Relaxed structures from a DFT study of these cases:
- interstitial P in TiSi2 (Cmcm)
- off-center P on Ti's site in TiSi2 (Cmcm)
- P on Si's site in TiSi2 (Cmcm)

They can include metastable forms and reference structures, such as a clean host or a free molecule. Learned potentials proposed many of the starting structures, and made any amorphous part.

A periodic cell (PSi143Ti72), relaxed in r2SCAN:
216
Lattice="-10.5825 0 -10.6963 10.5825 0 -10.6963 10.5825 -13.5139 0" pbc="T T T"
Ti 7.056 -12.12 -18.719
Ti 10.584 -12.117 -18.719
Si 8.818 -10.13 -18.719
Si 3.528 -7.56 -18.719
Si 7.056 -7.554 -18.719
Ti 1.795 -5.339 -18.719
Ti 5.26 -5.339 -18.719
Si 0.007 -3.375 -18.719
P 3.528 -3.382 -18.719
Si -1.763 -0.789 -18.719
Si 1.745 -0.75 -18.719
Ti 3.528 -1.421 -16.97
Si 8.82 -12.727 -16.935
Si 12.348 -12.711 -16.928
Si 7.055 -10.141 -16.935
Si 10.582 -10.138 -16.935
Ti 5.292 -8.153 -16.937
Ti 8.817 -8.15 -16.936
Si 3.528 -6.006 -16.923
Si 7.047 -5.97 -16.941
Si 1.751 -3.383 -16.922
Si 5.304 -3.383 -16.922
Ti 0.003 -1.397 -16.937
Ti 3.528 -12.119 -15.152
Ti 7.056 -12.119 -15.153
Ti 10.583 -12.118 -15.152
Ti 14.11 -12.113 -15.151
Si 1.763 -10.133 -15.151
Si 5.292 -10.133 -15.151
Si 8.819 -10.13 -15.153
Si 12.346 -10.129 -15.153
Si 0.001 -7.543 -15.154
Si 7.054 -7.543 -15.154
Si 10.581 -7.544 -15.153
Ti -1.763 -5.363 -15.154
Ti 1.766 -5.362 -15.156
Ti 5.289 -5.362 -15.156
Ti 8.818 -5.363 -15.154
Si -3.528 -3.374 -15.153
Si 3.528 -3.375 -15.162
Si -5.292 -0.79 -15.153
Si -1.763 -0.789 -15.153
Si 1.77 -0.789 -15.16
Si 5.285 -0.789 -15.16
Si 3.528 -7.562 -15.144
Si -0.003 -3.375 -15.149
Si 7.058 -3.375 -15.149
Si 5.291 -12.73 -13.369
Si 8.819 -12.727 -13.37
Si 12.347 -12.73 -13.371
Si 15.873 -12.73 -13.371
Si 3.528 -10.139 -13.37
Si 7.056 -10.139 -13.37
Si 10.582 -10.139 -13.37
Si 14.11 -10.139 -13.371
Ti 1.762 -8.151 -13.369
Ti 5.293 -8.151 -13.369
Ti 8.819 -8.15 -13.37
Ti 12.344 -8.151 -13.371
Si 0 -5.967 -13.371
Si 3.528 -5.969 -13.371
Si 7.055 -5.967 -13.371
Si 10.582 -5.967 -13.37
Si -1.764 -3.383 -13.37
Si 1.765 -3.383 -13.371
Si 5.29 -3.383 -13.371
Si 8.819 -3.383 -13.37
Ti -3.529 -1.395 -13.37
Ti 0.001 -1.395 -13.371
Ti 3.528 -1.396 -13.374
Ti 7.054 -1.395 -13.371
Ti 0 -12.118 -11.589
Ti 3.528 -12.113 -11.59
Ti 7.055 -12.118 -11.589
Ti 10.582 -12.119 -11.588
Ti 14.11 -12.119 -11.588
Ti 17.638 -12.119 -11.588
Si -1.764 -10.13 -11.588
Si 1.763 -10.129 -11.588
Si 5.292 -10.129 -11.588
Si 8.819 -10.13 -11.588
Si 12.346 -10.133 -11.589
Si 15.874 -10.133 -11.589
Si 14.11 -7.562 -11.597
Si -3.528 -7.543 -11.587
Si -0.001 -7.544 -11.587
Si 3.528 -7.544 -11.588
Si 7.056 -7.544 -11.587
Si 10.583 -7.543 -11.587
Ti -5.293 -5.362 -11.584
Ti -1.765 -5.363 -11.587
Ti 1.764 -5.362 -11.588
Ti 5.291 -5.362 -11.588
Ti 8.82 -5.363 -11.587
Ti 12.348 -5.362 -11.584
Si -7.055 -3.375 -11.579
Si -3.524 -3.375 -11.592
Si 0 -3.374 -11.588
Si 3.528 -3.374 -11.589
Si 7.055 -3.374 -11.588
Si 10.579 -3.375 -11.592
Si -8.812 -0.789 -11.58
Si -5.298 -0.789 -11.58
Si -1.764 -0.789 -11.588
Si 1.764 -0.79 -11.588
Si 5.291 -0.79 -11.588
Si 8.819 -0.789 -11.588
Si 1.766 -12.711 -9.812
Si 5.289 -12.711 -9.812
Si 8.818 -12.727 -9.805
Si 12.346 -12.728 -9.805
Si 15.874 -12.728 -9.805
Si 19.402 -12.727 -9.805
Si -0.001 -10.138 -9.806
Si 3.528 -10.135 -9.806
Si 7.056 -10.138 -9.806
Si 10.582 -10.141 -9.805
Si 14.11 -10.143 -9.805
Si 17.638 -10.141 -9.805
Ti -1.766 -8.15 -9.805
Ti 8.821 -8.15 -9.805
Ti 12.346 -8.153 -9.804
Ti 15.874 -8.153 -9.804
Ti 1.763 -8.149 -9.805
Ti 5.292 -8.149 -9.805
Si -3.536 -5.97 -9.8
Si -0.002 -5.967 -9.805
Si 3.528 -5.967 -9.805
Si 7.057 -5.967 -9.805
Si 10.591 -5.97 -9.8
Si 14.11 -6.006 -9.818
Si -5.279 -3.383 -9.818
Si -1.765 -3.385 -9.805
Si 1.763 -3.384 -9.805
Si 5.292 -3.384 -9.805
Si 8.82 -3.385 -9.805
Si 12.334 -3.383 -9.818
Ti -7.055 -1.421 -9.771
Ti -3.531 -1.397 -9.804
Ti -0.001 -1.396 -9.804
Ti 3.528 -1.396 -9.805
Ti 7.057 -1.396 -9.804
Ti 10.586 -1.397 -9.804
Ti 3.528 -12.112 -8.022
Ti 7.053 -12.117 -8.022
Ti 10.581 -12.12 -8.022
Ti 14.11 -12.121 -8.022
Si 1.764 -10.126 -8.022
Si 5.291 -10.126 -8.022
Si 8.819 -10.13 -8.022
Si 12.346 -10.134 -8.022
Si 15.874 -10.134 -8.022
Si 10.582 -7.554 -8.022
Si -0.001 -7.544 -8.022
Si 3.528 -7.543 -8.022
Si 7.056 -7.544 -8.022
Ti -1.769 -5.363 -8.022
Ti 1.763 -5.362 -8.022
Ti 5.292 -5.362 -8.022
Ti 8.824 -5.363 -8.022
Si -3.535 -3.375 -8.022
Si -0.002 -3.375 -8.022
Si 3.528 -3.375 -8.022
Si 7.057 -3.375 -8.022
Si -1.764 -0.789 -8.022
Si 1.763 -0.79 -8.022
Si 5.292 -0.79 -8.022
Si -5.272 -0.75 -8.022
Si 5.289 -12.711 -6.232
Si 8.818 -12.727 -6.239
Si 12.346 -12.728 -6.239
Si 15.874 -12.728 -6.239
Si 3.528 -10.135 -6.239
Si 7.056 -10.138 -6.239
Si 10.582 -10.141 -6.239
Si 14.11 -10.143 -6.24
Ti 8.821 -8.15 -6.24
Ti 12.346 -8.153 -6.24
Ti 1.763 -8.149 -6.239
Ti 5.292 -8.149 -6.239
Si -0.002 -5.967 -6.24
Si 3.528 -5.967 -6.239
Si 7.057 -5.967 -6.24
Si 10.591 -5.97 -6.245
Si -1.765 -3.385 -6.24
Si 1.763 -3.384 -6.239
Si 5.292 -3.384 -6.239
Si 8.82 -3.385 -6.24
Ti -3.531 -1.397 -6.24
Ti -0.001 -1.396 -6.24
Ti 3.528 -1.396 -6.239
Ti 7.057 -1.396 -6.24
Ti 7.055 -12.118 -4.455
Ti 10.582 -12.119 -4.456
Si 5.292 -10.129 -4.456
Si 8.819 -10.13 -4.456
Si 3.528 -7.544 -4.457
Si 7.056 -7.544 -4.457
Ti 1.764 -5.362 -4.456
Ti 5.291 -5.362 -4.456
Si 0 -3.374 -4.457
Si 3.528 -3.374 -4.455
Si -1.764 -0.789 -4.456
Si 1.764 -0.79 -4.456
Si 8.819 -12.727 -2.674
Si 12.347 -12.73 -2.673
Si 7.056 -10.139 -2.674
Si 10.582 -10.139 -2.674
Ti 5.293 -8.151 -2.675
Ti 8.819 -8.15 -2.674
Si 3.528 -5.969 -2.673
Si 7.055 -5.967 -2.674
Si 1.765 -3.383 -2.673
Si 5.29 -3.383 -2.673
Ti 0.001 -1.395 -2.673
Ti 3.528 -1.396 -2.67
